Relaxed point defects in CdIn2SnAs4 (I-42m)

Each is one defect in a periodic cell, named by the atoms that it adds and removes. Nearby atoms may have rearranged, and its site needn't be the most stable one. Unless it was free, the lattice is the bulk crystal's, which may come from another functional.

Sn in place of one Cd atom (As24Cd5In12Sn7, charge +2), relaxed in r2SCAN:
48
Lattice="3.0642 -9.1926 -6.0574 3.0642 9.1926 -6.0574 9.1926 -3.0642 6.0574" pbc="T T T"
In 6.059 -3.083 -9.055
As 7.619 -4.626 -7.583
As 10.699 -1.534 -7.586
As 4.611 4.581 -7.569
As 4.605 -1.518 -7.542
As 7.641 1.518 -7.521
Cd 9.153 -3.072 -6.066
Cd 3.07 3.04 -6.057
Sn 6.133 -6.111 -6.004
Sn 6.115 -0.004 -6.024
As 7.663 -7.65 -4.56
As 10.717 -4.607 -4.564
As 4.608 -4.593 -4.542
As 7.646 -1.52 -4.548
As 13.772 -1.527 -4.549
As 4.599 1.52 -4.528
As 10.755 1.501 -4.544
As 7.63 4.619 -4.537
As 4.602 7.64 -4.548
In 6.13 -9.123 -3.007
In 3.128 -6.121 -3.004
In 9.179 -6.115 -3.024
In 6.148 -3.064 -3.019
In 12.232 -3.127 -3.005
In 3.08 -0.06 -3.05
In 9.2 -0.013 -3.036
In 6.124 3.06 -3.016
As 10.705 -7.664 -1.515
As 7.672 -4.586 -1.502
As 4.61 -1.535 -1.51
As 10.733 -1.543 -1.527
As 1.539 1.535 -1.513
As 7.715 1.57 -1.529
As 10.713 4.571 -1.526
Sn 9.164 -9.183 -0.057
Sn 3.094 -3.077 -0.054
Cd 6.14 -6.116 0.016
Cd 12.254 -6.139 -0.003
Sn 9.208 -3.065 -0.027
Cd 6.156 0.029 -0.025
Sn 12.246 6.117 -0.005
Sn 9.183 3.043 0.06
As 10.712 -4.584 1.481
As 7.683 -1.55 1.464
As 10.716 1.508 1.515
In 9.257 -6.156 2.998
In 6.114 -3.007 2.991
In 9.125 0.004 3.013

Sn in place of one Cd atom (As24Cd5In12Sn7, charge +2), relaxed in HSE06:
48
Lattice="3.0642 -9.1926 -6.0574 3.0642 9.1926 -6.0574 9.1926 -3.0642 6.0574" pbc="T T T"
In 6.055 -3.086 -9.056
As 7.604 -4.639 -7.581
As 10.703 -1.526 -7.587
As 4.621 4.581 -7.573
As 4.614 -1.511 -7.543
As 7.631 1.51 -7.518
Cd 9.151 -3.076 -6.07
Cd 3.07 3.037 -6.059
Sn 6.123 -6.116 -5.993
Sn 6.112 -0.004 -6.013
As 7.663 -7.65 -4.564
As 10.717 -4.607 -4.561
As 7.646 -1.521 -4.55
As 13.774 -1.535 -4.557
As 4.61 -4.588 -4.539
As 4.599 1.521 -4.522
As 10.764 1.502 -4.538
As 7.625 4.625 -4.538
As 4.596 7.646 -4.544
In 3.081 -0.065 -3.053
In 6.129 -9.118 -3.008
In 3.132 -6.126 -3.011
In 9.177 -6.118 -3.028
In 6.15 -3.063 -3.019
In 12.232 -3.129 -3.006
In 9.201 -0.016 -3.039
In 6.124 3.062 -3.016
As 10.698 -7.669 -1.518
As 7.681 -4.581 -1.505
As 10.725 -1.551 -1.528
As 4.604 -1.542 -1.51
As 1.547 1.54 -1.519
As 7.727 1.578 -1.533
As 10.708 4.572 -1.516
Sn 9.168 -9.184 -0.054
Cd 6.142 -6.117 0.015
Cd 12.254 -6.139 -0.006
Sn 3.085 -3.07 -0.049
Sn 9.207 -3.066 -0.022
Cd 6.16 0.03 -0.03
Sn 9.181 3.045 0.07
As 10.711 -4.583 1.478
As 7.686 -1.55 1.465
As 10.714 1.506 1.515
In 9.263 -6.149 3.002
In 6.114 -3.003 2.989
In 9.123 0.003 3.012
Sn 9.193 -3.07 6.045

Sn in place of one Cd atom (As24Cd5In12Sn7, charge +1, atomic moments summing to 0.6 μB), relaxed in HSE06:
48
Lattice="3.0642 -9.1926 -6.0574 3.0642 9.1926 -6.0574 9.1926 -3.0642 6.0574" pbc="T T T"
Sn 6.146 0.008 -12.072
In 6.088 -3.094 -9.058
As 7.637 -4.624 -7.568
As 4.615 -1.512 -7.559
As 10.738 -1.516 -7.573
As 7.638 1.512 -7.553
As 4.614 4.6 -7.566
Cd 9.181 -3.059 -6.068
Cd 3.069 3.048 -6.055
Sn 6.137 -6.119 -6.025
Sn 6.127 0.002 -6.041
As 7.643 -7.657 -4.553
As 10.732 -4.611 -4.559
As 7.643 -1.516 -4.554
As 4.608 -4.612 -4.547
As 13.715 -1.48 -4.548
As 4.611 1.51 -4.539
As 10.725 1.537 -4.532
As 7.659 4.587 -4.535
As 4.651 7.574 -4.531
In 3.08 -0.049 -3.053
In 6.129 -9.171 -3.011
In 3.089 -6.128 -3.016
In 9.183 -6.125 -3.038
In 6.139 -3.066 -3.031
In 12.233 -3.098 -3.01
In 9.19 -0.004 -3.032
In 6.127 3.057 -3.018
As 10.693 -7.672 -1.513
As 7.68 -4.582 -1.518
As 4.586 -1.563 -1.512
As 10.711 -1.546 -1.516
As 1.559 1.562 -1.546
As 7.695 1.558 -1.514
As 10.713 4.584 -1.517
Sn 9.143 -9.152 -0.019
Cd 6.14 -6.12 -0.001
Cd 12.26 -6.139 -0.012
Sn 3.105 -3.111 -0.016
Sn 9.195 -3.064 -0.016
Cd 6.132 0.014 -0.022
Sn 9.189 3.055 0.032
As 10.708 -4.584 1.48
As 7.676 -1.551 1.477
As 10.706 1.528 1.508
In 9.236 -6.138 3.011
In 6.117 -3.028 2.998
In 9.137 0.011 3.008

Sn in place of one Cd atom (As24Cd5In12Sn7), relaxed in HSE06:
48
Lattice="3.0642 -9.1926 -6.0574 3.0642 9.1926 -6.0574 9.1926 -3.0642 6.0574" pbc="T T T"
In 6.113 -3.118 -9.06
In 9.18 -0.037 -9.097
In 6.096 3.054 -9.107
As 7.664 -4.623 -7.551
As 4.626 -1.505 -7.582
As 10.757 -1.493 -7.563
As 7.633 1.505 -7.608
As 4.617 4.604 -7.563
Sn 6.144 -6.129 -6.05
Cd 9.209 -3.043 -6.07
Sn 6.145 0.011 -6.066
Sn 12.156 0.096 -6.035
Cd 3.069 3.056 -6.047
Sn 6.21 6.019 -6.043
Sn 3.148 -9.126 -5.912
As 7.627 -7.674 -4.553
As 4.6 -4.627 -4.564
As 10.737 -4.613 -4.555
As 7.646 -1.511 -4.563
As 13.623 -1.434 -4.554
As 4.623 1.5 -4.554
As 10.669 1.604 -4.511
As 7.719 4.534 -4.52
As 4.7 7.474 -4.534
In 9.183 -6.139 -3.054
In 6.127 -3.068 -3.054
In 3.086 -0.049 -3.065
In 12.219 -3.069 -3.005
In 9.175 0.012 -3.024
In 6.133 3.047 -3.019
As 1.584 1.582 -1.598
As 10.679 -7.672 -1.505
As 7.685 -4.575 -1.542
As 4.575 -1.588 -1.515
As 10.692 -1.536 -1.501
As 7.684 1.554 -1.487
As 10.753 4.63 -1.462
Cd 6.134 -6.126 -0.06
Cd 12.269 -6.131 -0.031
Sn 9.184 -3.061 -0.006
Cd 6.114 -0.004 -0.021
Sn 9.207 3.076 0.022
As 10.704 -4.594 1.477
As 7.656 -1.56 1.49
As 10.693 1.531 1.511
In 9.211 -6.111 3.043
In 6.13 -3.052 3.033
In 9.13 0.011 3.007
